Relaxed crystal structures

Zr12Nb4C16N (R3m), no spin, relaxed in r2SCAN:
{"group": "R3m", "cell": {"a": 6.581, "c": 32.749}, "sites": [["Zr", "3a", 0, 0, 0], ["Zr", "9b", 0.5015, 0.4985, -0.0001], ["Zr", "3a", 0, 0, 0.2396], ["Zr", "9b", 0.4994, 0.5006, 0.2465], ["Zr", "3a", 0, 0, 0.75], ["Zr", "9b", 0.5012, 0.4988, 0.7504], ["Nb", "3a", 0, 0, 0.499], ["Nb", "9b", 0.4972, 0.5028, 0.4972], ["C", "3a", 0, 0, 0.1261], ["C", "9b", 0.5009, 0.4991, 0.1259], ["C", "3a", 0, 0, 0.8698], ["C", "9b", 0.5013, 0.4987, 0.8692], ["C", "3a", 0, 0, 0.3796], ["C", "9b", 0.4993, 0.5007, 0.3743], ["C", "3a", 0, 0, 0.6234], ["C", "9b", 0.4925, 0.5075, 0.6218], ["N", "3a", 0, 0, 0.3009]]}

Zr12Nb4C15F (R3m), no spin, relaxed in r2SCAN:
{"group": "R3m", "cell": {"a": 6.607, "c": 32.223}, "sites": [["Zr", "3a", 0, 0, 0], ["Zr", "9b", 0.5006, 0.4994, -0.0018], ["Zr", "3a", 0, 0, 0.2468], ["Zr", "9b", 0.5004, 0.4996, 0.2489], ["Zr", "3a", 0, 0, 0.7506], ["Zr", "9b", 0.5065, 0.4935, 0.749], ["Nb", "3a", 0, 0, 0.4991], ["Nb", "9b", 0.4822, 0.5178, 0.5026], ["F", "3a", 0, 0, 0.1252], ["C", "9b", 0.4994, 0.5006, 0.1267], ["C", "3a", 0, 0, 0.8755], ["C", "9b", 0.4981, 0.5019, 0.8704], ["C", "3a", 0, 0, 0.3763], ["C", "9b", 0.5019, 0.4981, 0.3762], ["C", "3a", 0, 0, 0.6244], ["C", "9b", 0.5008, 0.4992, 0.6241]]}

Zr12Nb4C15Cl (R3m), no spin, relaxed in r2SCAN:
{"group": "R3m", "cell": {"a": 6.646, "c": 32.439}, "sites": [["Zr", "3a", 0, 0, 0], ["Zr", "9b", 0.5009, 0.4991, -0.0022], ["Zr", "3a", 0, 0, 0.2469], ["Zr", "9b", 0.5005, 0.4995, 0.2493], ["Zr", "3a", 0, 0, 0.7504], ["Zr", "9b", 0.5089, 0.4911, 0.7477], ["Nb", "3a", 0, 0, 0.5002], ["Nb", "9b", 0.4767, 0.5233, 0.5034], ["Cl", "3a", 0, 0, 0.1308], ["C", "9b", 0.4996, 0.5004, 0.1266], ["C", "3a", 0, 0, 0.8787], ["C", "9b", 0.5005, 0.4995, 0.8715], ["C", "3a", 0, 0, 0.3752], ["C", "9b", 0.5017, 0.4983, 0.376], ["C", "3a", 0, 0, 0.625], ["C", "9b", 0.5013, 0.4987, 0.6245]]}

Zr12Nb4C15O (R3m), no spin, relaxed in r2SCAN:
{"group": "R3m", "cell": {"a": 6.57, "c": 32.134}, "sites": [["Zr", "3a", 0, 0, 0], ["Zr", "9b", 0.5027, 0.4973, -0.0013], ["Zr", "3a", 0, 0, 0.2484], ["Zr", "9b", 0.5005, 0.4995, 0.2477], ["Zr", "3a", 0, 0, 0.7513], ["Zr", "9b", 0.4971, 0.5029, 0.7527], ["Nb", "3a", 0, 0, 0.4998], ["Nb", "9b", 0.5, 0.5, 0.5002], ["C", "3a", 0, 0, 0.1267], ["C", "9b", 0.4991, 0.5009, 0.1271], ["C", "3a", 0, 0, 0.8724], ["C", "9b", 0.5, 0.5, 0.8723], ["O", "3a", 0, 0, 0.3759], ["C", "9b", 0.5001, 0.4999, 0.3758], ["C", "3a", 0, 0, 0.6254], ["C", "9b", 0.5011, 0.4989, 0.6247]]}
